Relaxed point defects in Ag2SnSe3 (Cc)

Each is one defect in a periodic cell, named by the atoms that it adds and removes. Nearby atoms may have rearranged, and its site needn't be the most stable one. Unless it was free, the lattice is the bulk crystal's, which may come from another functional.

One interstitial Se atom (Ag48Se73Sn24, charge -1, atomic moments summing to 0.7 μB), relaxed in r2SCAN+rVV10:
145
Lattice="11.0062 -6.3628 0.1122 11.0062 6.3628 0.1122 -2.5255 0 27.3793" pbc="T T T"
Sn 3.425 -1.136 0.216
Sn 10.779 -1.125 0.299
Sn 18.124 -1.144 0.389
Se 2.178 1.021 0.543
Se 9.536 1.031 0.657
Se 16.82 0.99 0.664
Ag 7.319 -3.255 0.757
Ag 14.721 -3.213 0.805
Ag 11.026 3.15 0.861
Se 5.903 -1.02 1.067
Se 9.599 5.385 1.119
Se 9.878 -3.294 1.196
Se 13.26 -1.006 1.171
Se 6.226 3.099 1.298
Se 13.559 3.114 1.391
Ag 2.706 1.434 2.997
Ag 17.006 1.405 3.184
Ag 9.669 1.499 3.193
Sn 5.93 -0.809 3.699
Sn 13.27 -0.728 3.807
Sn 9.57 5.614 3.764
Ag 9.848 -3.046 3.874
Se 8.433 -0.818 3.962
Ag 5.95 3.454 3.991
Ag 13.091 3.544 4.075
Se 1.022 -0.458 4.183
Se 15.711 -0.624 4.411
Se 19.282 1.314 4.508
Se 12.354 -3.062 4.579
Se 4.727 1.209 4.575
Se 11.93 1.251 4.571
Se 15.785 3.327 4.631
Se 8.566 3.412 4.611
Ag 8.712 -1.77 6.37
Ag 12.15 5.044 6.698
Ag 15.885 -1.156 6.948
Ag 8.758 -4.759 6.97
Se 7.884 0.822 7.062
Sn 4.902 -2.953 7.167
Ag 12.113 1.176 7.226
Sn 12.478 -3.004 7.253
Ag 5.292 0.927 7.258
Sn 8.493 3.381 7.42
Se 18.385 -0.665 7.623
Se 10.916 -1.097 7.752
Se 3.529 -0.947 7.778
Se 11.192 -5.181 7.943
Se 14.695 1.191 8.014
Se 14.826 -3.211 8.089
Se 7.217 -2.977 8.183
Se 10.934 3.317 8.154
Se 6.783 2.595 9.498
Sn 7.999 0.277 9.871
Ag 17.713 -0.63 10.079
Ag 10.664 -0.748 10.343
Ag 3.696 -1.064 10.376
Sn 10.808 -4.923 10.55
Sn 14.352 1.368 10.63
Ag 14.717 -2.92 10.81
Ag 10.943 3.847 10.77
Ag 6.817 -2.585 10.927
Se 9.317 5.831 10.987
Se 13.206 -0.816 11.136
Se 2.314 1.246 11.295
Se 9.564 -2.916 11.412
Se 5.909 -0.177 11.447
Se 16.855 1.383 11.5
Se 6.173 3.673 11.544
Se 9.9 1.491 11.554
Se 13.353 3.416 11.676
Ag 9.424 5.002 13.394
Ag 5.659 -1.65 13.495
Ag 13.006 -1.068 13.698
Sn 2.118 1.096 13.909
Sn 9.463 1.037 14.028
Ag 9.692 -3.281 14.058
Sn 16.798 0.932 14.101
Ag 6.07 2.897 14.22
Se 0.879 -1.059 14.332
Se 15.609 -1.261 14.418
Ag 13.474 3.223 14.381
Se 8.229 -1.112 14.461
Se 8.306 -5.509 14.746
Se 4.596 0.78 14.733
Se 11.96 1.036 14.919
Se 12.136 -3.167 14.995
Se 8.528 3.174 15.002
Se 4.878 -3.385 15.152
Ag 1.341 -1.601 16.785
Ag 8.74 -1.608 16.891
Ag 16.013 -1.584 16.915
Sn 8.291 -5.62 17.385
Sn 4.627 0.74 17.375
Sn 11.983 0.719 17.504
Ag 11.852 -3.516 17.68
Ag 8.156 2.886 17.673
Se -0.25 0.494 17.756
Se 7.097 0.504 17.828
Ag 4.479 -3.5 17.875
Se 14.446 0.468 17.984
Se 7.201 -3.362 18.236
Se 3.524 2.999 18.18
Se 3.36 -1.204 18.344
Se 10.863 2.981 18.267
Se 10.753 -1.255 18.438
Se 18.048 -1.211 18.466
Ag 7.373 1.276 20.217
Ag 11.075 -5.098 20.255
Ag 14.723 1.191 20.408
Sn 3.722 2.999 20.828
Sn 7.404 -3.365 20.872
Sn 11.059 2.999 20.899
Ag 3.776 -0.984 20.988
Ag 7.418 5.398 20.999
Ag 11.079 -0.962 21.086
Se 6.138 3.137 21.532
Se 9.822 -3.242 21.556
Se 6.326 -1.077 21.614
Se 2.28 1.077 21.571
Se 9.594 1.096 21.644
Se 13.474 3.127 21.601
Se 9.977 5.277 21.628
Se 13.631 -1.091 21.709
Se 16.97 1.092 21.768
Ag 6.386 2.874 24.121
Ag 10.005 -3.377 24.153
Sn 6.013 -1.243 24.229
Ag 2.075 1.078 24.202
Ag 13.678 2.935 24.193
Sn 9.698 5.121 24.243
Sn 13.363 -1.217 24.33
Ag 9.382 1.111 24.273
Ag 16.782 1.027 24.418
Se 8.471 -5.444 24.601
Se 4.762 0.9 24.646
Se 12.088 0.923 24.697
Se 1.194 -1.283 24.979
Se 8.524 -1.25 25.057
Se 15.873 -1.323 25.15
Se 4.871 -3.168 25.366
Se 12.204 -3.144 25.447
Se 8.547 3.241 25.449
Ag 8.085 -5.306 27.107
Ag 4.416 1.093 27.173
Ag 11.65 1.123 27.207

One interstitial Ag atom (Ag49Se72Sn24, charge +1), relaxed in r2SCAN+rVV10:
145
Lattice="11.0062 -6.3628 0.1122 11.0062 6.3628 0.1122 -2.5255 0 27.3793" pbc="T T T"
Sn 3.449 -1.139 0.188
Sn 10.818 -1.14 0.299
Sn 18.15 -1.123 0.338
Se 2.233 1.042 0.492
Se 9.556 1.007 0.629
Ag 7.4 -3.353 0.739
Ag 11.048 3.149 0.745
Se 16.813 0.954 0.798
Ag 14.784 -3.219 0.872
Se 5.939 -1.088 1.061
Se 9.619 5.383 1.102
Se 13.308 -1.004 1.188
Se 6.331 3.052 1.183
Se 9.927 -3.272 1.305
Se 13.561 3.118 1.358
Ag 2.474 1.504 2.986
Ag 9.886 1.553 3.101
Ag 17.203 1.307 3.288
Sn 5.904 -0.79 3.668
Sn 9.576 5.615 3.725
Ag 16.712 -2.864 3.793
Sn 13.234 -0.75 3.805
Ag 9.454 -2.832 3.921
Ag 13.195 3.483 4.035
Se 1.041 -0.55 4.076
Se 8.356 -0.491 4.186
Se 4.616 1.222 4.472
Se 8.456 3.361 4.496
Se 12.131 -3.029 4.556
Se 15.645 -0.589 4.558
Se 11.969 1.25 4.63
Se 15.853 3.293 4.602
Se 19.357 1.261 4.712
Ag 15.846 -2.322 6.449
Ag 8.626 -1.405 6.526
Ag 12.38 5.14 6.608
Ag 5.23 1.103 7.022
Sn 5.013 -2.964 7.12
Sn 8.674 3.363 7.138
Sn 12.21 -3.085 7.194
Ag 12.217 1.093 7.269
Ag 19.502 1.022 7.363
Se 3.657 -0.941 7.742
Se 18.045 -1.125 7.751
Se 11.048 -5.313 7.943
Se 10.881 -1.059 7.874
Se 7.656 1.088 7.936
Se 11.06 3.357 7.946
Se 7.367 -3.105 7.992
Se 14.762 1.241 8.074
Se 14.476 -3.534 8.271
Ag 15.517 -1.207 9.084
Ag 3.249 -1.089 10.281
Ag 10.449 -1.122 10.436
Ag 18.036 -0.815 10.376
Sn 7.238 1.349 10.536
Sn 10.864 -5.105 10.572
Ag 7.556 -2.691 10.618
Ag 11.133 3.433 10.573
Sn 14.561 1.478 10.694
Se 13.234 -0.688 10.91
Se 5.898 -0.727 10.972
Se 9.588 5.5 11.04
Ag 14.658 -2.858 11.254
Se 2.363 1.213 11.342
Se 9.737 1.259 11.375
Se 17.082 1.419 11.456
Se 6.204 3.394 11.582
Se 9.792 -3.181 11.786
Se 13.384 3.354 11.841
Ag 13.077 -1.199 13.422
Ag 5.709 -1.111 13.493
Ag 9.301 5.232 13.568
Sn 2.142 1.076 13.97
Sn 9.508 1.105 14.006
Sn 16.846 1.167 14.086
Se 0.879 -1.06 14.33
Se 8.281 -1.063 14.339
Ag 6.106 3.18 14.337
Se 15.621 -1.01 14.384
Ag 9.819 -3.165 14.564
Ag 13.393 3.151 14.612
Se 8.312 -5.346 14.826
Se 11.989 0.914 14.831
Se 4.64 0.997 14.77
Se 4.926 -3.082 14.987
Se 12.348 -3.094 15.041
Se 8.6 3.217 15.033
Ag 1.319 -1.544 16.806
Ag 8.644 -1.51 16.834
Ag 15.998 -1.543 16.859
Sn 4.632 0.773 17.407
Sn 8.292 -5.596 17.458
Sn 11.974 0.738 17.474
Ag 4.53 -3.461 17.673
Ag 11.856 -3.442 17.72
Se -0.233 0.555 17.736
Ag 8.202 2.909 17.733
Se 7.104 0.55 17.837
Se 14.45 0.533 17.888
Se 7.211 -3.328 18.233
Se 14.55 -3.324 18.295
Se 3.386 -1.201 18.32
Se 10.879 3.001 18.262
Se 10.698 -1.208 18.394
Se 18.029 -1.208 18.443
Ag 11.088 -5.111 20.262
Ag 14.745 1.246 20.303
Ag 7.391 1.256 20.256
Sn 3.731 3.027 20.832
Sn 7.406 -3.352 20.878
Sn 11.066 3 20.91
Ag 3.771 -0.973 20.976
Ag 11.092 -0.972 21.049
Ag 7.432 5.389 20.985
Se 9.831 -3.239 21.547
Se 6.148 3.143 21.525
Se 6.322 -1.077 21.62
Se 2.296 1.094 21.558
Se 13.493 3.129 21.571
Se 9.984 5.288 21.623
Se 13.645 -1.061 21.686
Se 9.619 1.086 21.654
Se 16.966 1.086 21.706
Ag 10.088 -3.438 24.13
Ag 6.349 2.89 24.113
Sn 6.041 -1.224 24.237
Ag 2.014 1.095 24.18
Ag 13.722 2.944 24.153
Sn 9.687 5.145 24.238
Sn 13.374 -1.207 24.305
Ag 9.437 1.062 24.297
Ag 16.765 1.093 24.339
Se 8.456 -5.423 24.632
Se 4.743 0.9 24.597
Se 12.13 0.944 24.705
Se 1.194 -1.286 24.957
Se 8.557 -1.297 25.066
Se 15.893 -1.264 25.114
Se 4.881 -3.141 25.374
Se 8.543 3.223 25.383
Se 12.24 -3.119 25.475
Ag 8.092 -5.259 27.144
Ag 4.445 0.951 27.119
Ag 11.695 1.132 27.202

One interstitial Sn atom (Ag48Se72Sn25, charge +2), loosely relaxed in r2SCAN+rVV10:
145
Lattice="11.0062 -6.3628 0.1122 11.0062 6.3628 0.1122 -2.5255 0 27.3793" pbc="T T T"
Sn 3.271 -1.144 0.244
Sn 10.985 -1.336 0.264
Ag 7.586 -3.127 0.474
Sn 17.932 -0.87 0.508
Se 2.148 1.073 0.598
Ag 10.779 3.261 0.616
Ag 14.761 -3.287 0.903
Se 16.824 1.313 0.908
Se 9.665 0.753 0.963
Se 5.69 -1.243 1.246
Se 13.372 -1.031 1.213
Se 9.433 5.459 1.191
Se 6.269 3.184 1.277
Se 9.959 -3.315 1.4
Se 13.249 3.144 1.355
Ag 2.589 1.566 3.076
Ag 17.261 1.59 3.42
Ag 9.827 1.565 3.492
Sn 5.825 -0.765 3.847
Sn 9.55 5.661 3.85
Sn 13.244 -0.756 3.865
Se 1.03 -0.524 4.022
Ag 5.699 3.39 3.971
Ag 9.505 -2.885 4.082
Ag 13.171 3.491 4.07
Se 8.312 -0.583 4.155
Se 15.731 -0.561 4.181
Se 12.15 -3.004 4.617
Se 8.375 3.439 4.597
Se 4.563 1.209 4.72
Se 15.768 3.351 4.742
Se 12.034 1.242 4.754
Se 19.343 1.271 4.898
Ag 8.604 -1.218 6.604
Ag 16.025 -1.173 6.618
Ag 12.339 5.15 6.552
Sn 4.952 -2.978 7.281
Sn 12.311 -2.973 7.281
Sn 8.625 3.39 7.253
Ag 4.954 1.028 7.419
Ag 12.313 0.999 7.443
Ag 8.675 -5.364 7.461
Se 11.068 3.293 7.84
Se 7.385 -3.093 7.902
Se 14.746 -3.03 7.905
Se 3.491 -1.044 7.942
Se 7.537 1.11 7.939
Se 11.248 -5.261 7.973
Se 10.84 -1.061 7.979
Se 14.873 1.098 8.038
Se 18.188 -1.051 8.094
Ag 11.289 3.473 10.435
Ag 7.614 -2.87 10.503
Ag 14.924 -2.921 10.505
Sn 10.949 -5.129 10.594
Ag 3.275 -1.063 10.578
Ag 10.63 -1.032 10.627
Sn 7.264 1.236 10.566
Ag 17.968 -1.034 10.742
Sn 14.601 1.205 10.659
Se 5.982 -0.894 10.942
Se 9.675 5.46 10.944
Se 13.328 -0.926 11.036
Se 2.446 1.315 11.31
Se 9.775 1.337 11.367
Se 17.112 1.331 11.474
Se 9.814 -3.203 11.738
Se 6.103 3.158 11.689
Se 13.438 3.133 11.774
Ag 5.614 -1.082 13.457
Ag 9.299 5.271 13.455
Ag 12.954 -1.061 13.552
Sn 2.149 1.153 13.919
Sn 9.496 1.152 13.98
Sn 16.838 1.141 14.083
Se 0.903 -1.011 14.208
Se 8.241 -1.006 14.284
Se 15.568 -1.003 14.4
Ag 6.087 3.24 14.429
Ag 9.784 -3.115 14.479
Ag 13.483 3.26 14.509
Se 8.329 -5.347 14.787
Se 4.631 1.025 14.77
Se 11.978 1.052 14.841
Se 4.985 -3.079 14.995
Se 8.611 3.287 14.986
Se 12.298 -3.075 15.059
Ag 1.284 -1.519 16.676
Ag 8.633 -1.522 16.751
Ag 15.966 -1.533 16.867
Sn 8.29 -5.611 17.394
Sn 11.937 0.75 17.448
Sn 4.588 0.766 17.382
Ag 4.446 -3.476 17.618
Ag 8.152 2.866 17.614
Ag 11.799 -3.481 17.692
Se -0.252 0.51 17.772
Se 7.06 0.507 17.814
Se 14.406 0.509 17.914
Se 7.189 -3.336 18.17
Se 10.855 3.037 18.207
Se 14.495 -3.319 18.278
Se 3.317 -1.205 18.268
Se 10.66 -1.214 18.341
Se 18.037 -1.223 18.399
Ag 7.388 1.387 20.157
Ag 11.111 -5.07 20.263
Ag 14.695 1.326 20.279
Sn 7.447 -3.342 20.778
Sn 11.062 3.049 20.827
Sn 3.669 3.055 20.792
Ag 3.847 -1.01 20.871
Ag 11.087 -0.954 20.969
Ag 18.467 -0.824 20.995
Se 6.11 3.265 21.406
Se 6.391 -1.02 21.503
Se 2.345 1.045 21.544
Se 9.842 -3.214 21.558
Se 9.612 1.127 21.556
Se 13.46 3.178 21.588
Se 9.969 5.327 21.603
Se 13.616 -1.016 21.69
Se 16.941 1.164 21.664
Ag 6.491 2.593 23.799
Ag 10.123 -3.585 24.117
Sn 6.144 -1.319 24.077
Ag 1.792 1.177 24.068
Ag 9.605 0.92 24.158
Ag 13.572 3.059 24.164
Sn 9.655 5.115 24.185
Sn 13.317 -1.174 24.295
Ag 16.779 1.037 24.271
Se 4.647 0.711 24.615
Se 8.424 -5.481 24.686
Se 12.161 0.985 24.87
Se 8.609 -1.358 25.014
Se 1.116 -1.215 25.005
Se 4.862 -3.156 25.226
Se 8.581 3.072 25.25
Se 15.787 -1.184 25.261
Se 12.223 -3.09 25.512
Sn 5.707 2.551 26.619
Ag 4.969 -0.237 27.094
Ag 8.065 -5.322 27.199
Ag 11.708 1.169 27.382

One interstitial Sn atom (Ag48Se72Sn25, charge +1, atomic moments summing to 0.7 μB), relaxed in r2SCAN+rVV10:
145
Lattice="11.0062 -6.3628 0.1122 11.0062 6.3628 0.1122 -2.5255 0 27.3793" pbc="T T T"
Ag 14.618 1.16 0.194
Sn 3.342 -1.119 0.276
Sn 18.004 -0.868 0.514
Se 2.149 1.059 0.636
Ag 10.859 3.173 0.682
Se 9.864 0.625 0.83
Se 17.161 1.436 0.925
Ag 14.797 -3.34 0.96
Se 5.785 -1.373 1.179
Se 9.527 5.411 1.169
Se 13.35 3.133 1.335
Se 10.06 -3.183 1.442
Se 13.654 -0.99 1.426
Se 6.306 3.228 1.353
Ag 2.547 1.579 3.127
Ag 9.928 1.583 3.258
Ag 17.202 1.514 3.487
Sn 5.894 -0.747 3.739
Sn 9.613 5.674 3.82
Sn 13.365 -0.724 3.973
Ag 5.833 3.496 4.026
Ag 13.19 3.466 4.017
Ag 9.512 -2.807 4.095
Se 1.083 -0.531 4.083
Se 8.367 -0.488 4.15
Se 15.818 -0.521 4.528
Se 4.794 -2.963 4.604
Se 4.658 1.259 4.599
Se 8.513 3.417 4.591
Se 8.396 -5.07 4.733
Se 12.185 -2.965 4.669
Se 12.039 1.25 4.753
Ag 8.655 -1.218 6.569
Ag 12.365 5.101 6.598
Ag 15.977 -1.322 6.923
Sn 4.981 -2.954 7.245
Ag 5.065 0.998 7.228
Sn 8.7 3.389 7.248
Sn 12.321 -3.009 7.311
Ag 8.652 -5.348 7.383
Ag 12.355 0.976 7.411
Se 7.411 -3.072 7.886
Se 3.548 -1.006 7.916
Se 7.589 1.113 7.936
Se 11.12 3.26 7.909
Se 11.215 -5.276 7.988
Se 10.873 -1.068 7.988
Se 14.711 -3.209 8.068
Se 18.27 -1.066 8.133
Se 14.903 1.129 8.063
Ag 7.617 -2.864 10.49
Ag 3.271 -1.032 10.534
Ag 11.323 3.489 10.494
Sn 10.954 -5.116 10.597
Ag 10.585 -1.044 10.617
Sn 7.273 1.245 10.553
Ag 14.948 -2.817 10.656
Sn 14.609 1.266 10.663
Ag 17.984 -1.041 10.773
Se 5.99 -0.881 10.941
Se 13.304 -0.853 11.019
Se 9.692 5.469 10.952
Se 2.45 1.341 11.318
Se 9.784 1.338 11.375
Se 17.121 1.331 11.481
Se 6.147 3.153 11.742
Se 9.806 -3.207 11.758
Se 13.481 3.189 11.815
Ag 9.226 5.249 13.439
Ag 5.601 -1.076 13.454
Ag 12.958 -1.086 13.532
Sn 2.125 1.144 13.912
Sn 9.477 1.144 13.979
Sn 16.815 1.149 14.083
Se 0.863 -1.014 14.164
Se 8.231 -1.02 14.276
Se 15.561 -1.007 14.411
Ag 9.772 -3.133 14.508
Ag 6.075 3.234 14.494
Ag 13.426 3.239 14.564
Se 8.3 -5.359 14.788
Se 4.601 1.02 14.773
Se 11.957 1.018 14.841
Se 4.948 -3.075 14.987
Se 8.61 3.278 15.006
Se 12.291 -3.079 15.063
Ag 1.253 -1.495 16.63
Ag 8.62 -1.516 16.75
Ag 15.954 -1.539 16.883
Sn 8.262 -5.63 17.395
Sn 4.558 0.761 17.387
Sn 11.9 0.749 17.453
Ag 11.789 -3.471 17.703
Se -0.274 0.512 17.732
Ag 15.459 2.85 17.744
Ag 8.135 2.895 17.651
Se 7.039 0.529 17.754
Se 14.369 0.497 17.916
Se 7.166 -3.353 18.125
Se 3.283 -1.235 18.212
Se 10.835 3.053 18.186
Se 14.479 -3.322 18.301
Se 10.632 -1.212 18.359
Se 18.002 -1.218 18.44
Ag 7.331 1.373 20.125
Ag 11.058 -5.063 20.22
Ag 14.667 1.301 20.288
Sn 7.356 -3.325 20.741
Ag 3.549 -1.028 20.845
Sn 3.638 3.074 20.824
Sn 10.989 3.058 20.814
Ag 11.061 -0.982 21.013
Ag 18.395 -0.888 21.079
Se 6.174 -1.026 21.257
Se 9.76 -3.226 21.5
Se 9.566 1.112 21.502
Se 6.081 3.205 21.464
Se 2.246 1.103 21.559
Se 13.368 3.101 21.627
Se 9.927 5.343 21.614
Se 13.579 -1.007 21.743
Se 16.906 1.152 21.661
Sn 5.957 -1.278 23.847
Ag 6.376 2.593 23.919
Ag 10.045 -3.507 24.078
Ag 9.374 0.953 24.087
Ag 1.781 1.272 24.104
Ag 13.09 3.006 24.211
Sn 9.591 5.174 24.211
Ag 16.741 1.04 24.304
Sn 13.248 -1.146 24.366
Se 4.562 0.739 24.649
Se 8.366 -5.415 24.717
Se 8.362 -1.364 24.718
Se 4.59 -3.115 24.935
Se 1.051 -1.117 25.007
Se 11.91 0.884 25.011
Se 15.736 -1.189 25.256
Se 8.548 3.122 25.266
Se 12.102 -3.049 25.562
Sn 5.768 2.431 26.769
Ag 5.134 -0.376 27.045
Ag 8.025 -5.204 27.241
Ag 5.618 -3.302 27.219
Sn 8.855 -1.454 27.442

Se in place of one Ag atom (Ag47Se73Sn24, charge +1), relaxed in r2SCAN+rVV10:
144
Lattice="11.0062 -6.3628 0.1122 11.0062 6.3628 0.1122 -2.5255 0 27.3793" pbc="T T T"
Sn 3.433 -1.162 0.262
Sn 10.769 -1.118 0.268
Sn 18.082 -1.206 0.426
Se 2.15 0.979 0.558
Se 9.504 1.027 0.62
Se 16.847 0.967 0.703
Ag 7.387 -3.28 0.8
Ag 14.601 -3.199 0.759
Ag 11.051 3.137 0.759
Se 5.915 -1.046 1.103
Se 13.249 -0.938 1.11
Se 9.571 5.332 1.101
Se 9.918 -3.248 1.323
Se 6.124 3.04 1.274
Se 13.58 3.016 1.289
Ag 2.549 1.529 3.028
Ag 9.931 1.501 3.102
Ag 17.183 1.489 3.193
Sn 5.878 -0.767 3.73
Sn 9.568 5.591 3.732
Sn 13.216 -0.771 3.752
Ag 13.092 3.416 3.94
Ag 9.42 -2.888 3.973
Se 1.039 -0.567 4.038
Ag 5.792 3.427 3.951
Se 8.353 -0.52 4.15
Se 15.689 -0.575 4.207
Se 12.118 -3.031 4.546
Se 8.469 3.327 4.502
Se 4.593 1.2 4.601
Se 15.785 3.328 4.608
Se 11.959 1.189 4.685
Se 19.294 1.207 4.702
Ag 8.656 -1.302 6.538
Ag 15.98 -1.299 6.611
Ag 12.327 5.087 6.56
Sn 4.971 -3.027 7.142
Ag 8.685 -5.386 7.227
Sn 12.314 -3.019 7.192
Sn 8.632 3.342 7.15
Ag 4.981 0.961 7.25
Ag 12.36 0.988 7.335
Se 7.39 -3.147 7.838
Se 11.05 3.233 7.846
Se 14.72 -3.139 7.924
Se 3.526 -1.101 7.87
Se 10.883 -1.079 7.918
Se 7.538 1.068 7.897
Se 11.219 -5.283 7.952
Se 18.214 -1.075 7.98
Se 14.894 1.061 8.016
Ag 7.575 -2.932 10.425
Ag 11.196 3.364 10.44
Ag 14.841 -2.848 10.507
Ag 10.573 -1.144 10.511
Ag 3.347 -1.001 10.503
Sn 7.231 1.24 10.501
Sn 10.934 -5.143 10.568
Ag 17.991 -1.026 10.607
Sn 14.575 1.252 10.625
Se 9.675 5.439 10.941
Se 6.011 -0.902 10.986
Se 13.263 -0.855 11.058
Se 2.428 1.326 11.345
Se 9.739 1.234 11.363
Se 17.09 1.3 11.461
Se 6.084 3.186 11.602
Se 9.766 -3.248 11.74
Se 13.424 3.21 11.701
Ag 9.304 5.343 13.44
Ag 5.941 -1.08 13.525
Ag 13.05 -1.071 13.583
Sn 2.188 1.147 13.958
Sn 9.525 1.164 13.974
Sn 16.836 1.157 14.074
Ag 6.099 3.179 14.323
Se 0.87 -0.95 14.358
Ag 13.438 3.327 14.43
Ag 9.892 -3.227 14.496
Se 8.434 -1.049 14.5
Se 15.623 -1.015 14.458
Se 8.322 -5.33 14.842
Se 4.693 0.973 14.774
Se 12.018 1.074 14.819
Se 4.948 -3.055 14.936
Se 8.619 3.313 14.92
Se 12.377 -3.058 15.135
Ag 16.058 -1.566 16.904
Ag 1.302 -1.263 16.851
Ag 8.27 -1.453 17.007
Sn 4.653 0.767 17.389
Sn 12.004 0.972 17.434
Sn 8.293 -5.554 17.465
Ag 4.528 -3.524 17.549
Ag 8.069 3.099 17.505
Ag 11.899 -3.361 17.782
Se 14.419 0.509 17.931
Se -0.274 0.687 18.004
Se 7.101 0.75 17.977
Se 3.572 3.011 18.227
Se 10.802 3.183 18.175
Se 7.129 -3.375 18.328
Se 3.452 -1.242 18.288
Se 18.009 -1.112 18.543
Se 10.671 -1.013 18.464
Ag 14.782 1.418 20.283
Ag 10.897 -4.714 20.5
Ag 6.958 0.526 20.55
Se 11.41 -0.178 20.628
Sn 11.013 3.187 20.791
Ag 3.309 -0.931 20.931
Sn 3.893 2.909 20.865
Sn 7.314 -3.545 20.989
Ag 7.387 5.288 21.095
Se 9.508 1.125 21.389
Se 9.61 -2.711 21.477
Se 6.347 2.9 21.464
Se 5.852 -1.479 21.699
Se 14.094 -1.132 21.73
Se 2.197 1.238 21.665
Se 13.356 3.083 21.681
Se 9.949 5.386 21.682
Se 16.865 0.92 21.829
Ag 10.2 -3.564 23.823
Ag 9.338 0.894 24.132
Ag 6.414 2.998 24.056
Sn 13.441 -1.392 24.253
Sn 5.969 -1.323 24.315
Ag 13.567 2.773 24.343
Sn 9.718 5.106 24.3
Ag 2.26 0.928 24.367
Se 12.039 0.694 24.516
Ag 16.848 1.004 24.521
Se 4.888 0.919 24.64
Se 8.538 -5.424 24.657
Se 1.205 -1.355 25.023
Se 8.494 -1.435 25.032
Se 15.904 -1.354 25.205
Se 8.639 3.09 25.333
Se 12.205 -3.259 25.385
Se 4.79 -3.235 25.436
Ag 11.802 1.107 27.03
Ag 4.348 1.051 27.144
Ag 8.01 -5.248 27.165

Ag in place of one Se atom (Ag49Se71Sn24, charge +1), relaxed in r2SCAN+rVV10:
144
Lattice="11.0062 -6.3628 0.1122 11.0062 6.3628 0.1122 -2.5255 0 27.3793" pbc="T T T"
Ag 14.651 -3.32 0.336
Sn 3.392 -1.151 0.282
Sn 10.752 -1.216 0.272
Sn 18.051 -1.19 0.391
Se 9.474 0.943 0.503
Se 2.115 0.978 0.647
Se 16.791 0.959 0.717
Ag 11.016 3.038 0.715
Ag 7.247 -3.224 0.797
Se 13.227 -1.105 1.099
Se 5.886 -0.966 1.078
Se 6.075 3.015 1.142
Se 9.545 5.285 1.072
Se 9.805 -3.313 1.289
Se 13.522 3.065 1.369
Ag 9.878 1.441 2.988
Ag 2.565 1.474 3.11
Ag 17.199 1.474 3.198
Sn 5.878 -0.777 3.718
Sn 13.216 -0.834 3.742
Sn 9.542 5.554 3.72
Ag 5.786 3.383 3.837
Ag 9.388 -2.951 3.972
Se 1.003 -0.596 4.07
Se 8.358 -0.565 4.134
Ag 13.106 3.411 4.064
Se 15.69 -0.62 4.181
Se 8.459 3.277 4.469
Se 12.09 -3.068 4.554
Se 11.923 1.145 4.591
Se 4.626 1.19 4.635
Se 15.792 3.315 4.611
Se 19.269 1.153 4.735
Ag 8.668 -1.297 6.543
Ag 15.975 -1.266 6.613
Ag 12.307 5.073 6.602
Sn 8.621 3.301 7.134
Sn 4.98 -3.034 7.151
Sn 12.305 -3.035 7.202
Ag 12.365 0.977 7.244
Ag 4.977 0.958 7.296
Ag 19.676 0.95 7.4
Se 7.403 -3.151 7.838
Se 14.72 -3.131 7.909
Se 3.527 -1.113 7.883
Se 10.897 -1.077 7.921
Se 7.538 1.038 7.918
Se 11.036 3.191 7.851
Se 11.216 -5.302 7.966
Se 18.213 -1.12 7.991
Se 14.887 1.063 8.009
Ag 7.646 -2.866 10.421
Ag 11.189 3.342 10.44
Ag 14.844 -2.96 10.51
Ag 3.334 -1.107 10.516
Ag 10.619 -1.127 10.533
Sn 7.256 1.233 10.535
Sn 10.94 -5.156 10.586
Ag 18.052 -0.974 10.64
Sn 14.604 1.208 10.636
Se 6.01 -0.907 10.993
Se 9.704 5.425 11.033
Se 13.316 -0.913 11.058
Se 2.439 1.244 11.34
Se 9.757 1.222 11.406
Se 17.12 1.346 11.478
Se 6.115 3.211 11.582
Se 13.404 3.131 11.735
Se 9.802 -3.239 11.752
Ag 5.751 -1.112 13.518
Ag 13.042 -0.98 13.587
Ag 9.472 5.294 13.561
Sn 9.525 1.125 14.031
Sn 2.188 1.166 13.958
Sn 16.891 1.164 14.104
Ag 6.139 3.248 14.298
Ag 13.496 3.311 14.45
Ag 9.843 -3.095 14.514
Se 8.297 -1.016 14.513
Se 15.635 -0.982 14.46
Se 0.948 -0.947 14.533
Se 4.7 1.042 14.753
Se 8.399 -5.318 14.86
Se 12.017 1.084 14.92
Se 4.983 -3.086 15.042
Se 8.628 3.281 14.975
Se 12.355 -3.037 15.074
Ag 16.051 -1.516 16.918
Ag 8.439 -1.377 17.059
Ag 1.317 -1.144 17.056
Sn 4.705 0.865 17.369
Sn 8.317 -5.55 17.471
Sn 12.014 0.803 17.534
Ag 8.392 3.007 17.63
Ag 4.679 -3.526 17.706
Ag 11.78 -3.43 17.686
Se 14.479 0.531 18.011
Se 7.133 0.774 18.03
Se 14.482 -3.287 18.25
Se 3.587 -1.189 18.301
Se -0.322 0.702 18.289
Se 10.998 3.118 18.303
Se 7.277 -3.363 18.437
Se 10.701 -1.169 18.438
Se 18.109 -1.204 18.444
Ag 15.036 1.402 20.355
Ag 6.546 0.622 20.55
Ag 10.684 -4.363 20.673
Ag 3.143 -0.654 20.816
Sn 3.641 3.151 20.771
Sn 11.231 3.027 20.918
Sn 7.944 -3.789 21.027
Ag 11.294 -0.602 20.964
Ag 7.536 5.202 20.979
Se 6.07 3.021 21.431
Se 9.423 1.289 21.457
Se 6.132 -1.675 21.635
Se 13.644 3.215 21.642
Se 13.756 -0.867 21.689
Se 1.998 1.453 21.69
Se 10.068 5.243 21.672
Se 17.15 0.926 21.815
Ag 8.759 -1.208 21.899
Ag 9.917 -3.456 23.2
Ag 6.388 2.966 24.004
Ag 9.265 0.897 24.098
Ag 13.618 2.905 24.242
Sn 5.923 -1.441 24.255
Sn 13.313 -1.15 24.28
Sn 9.761 5.086 24.259
Se 4.829 0.83 24.429
Ag 17.026 0.901 24.499
Ag 2.199 1.102 24.488
Se 8.704 -5.376 24.649
Se 11.972 0.938 24.689
Se 11.865 -3.079 25.005
Se 8.451 -1.466 24.977
Se 1.227 -1.283 25.047
Se 15.794 -1.375 25.149
Se 8.572 3.147 25.327
Se 4.834 -3.374 25.408
Ag 4.32 1.114 26.918
Ag 8 -5.306 27.146
Ag 11.664 1.066 27.23
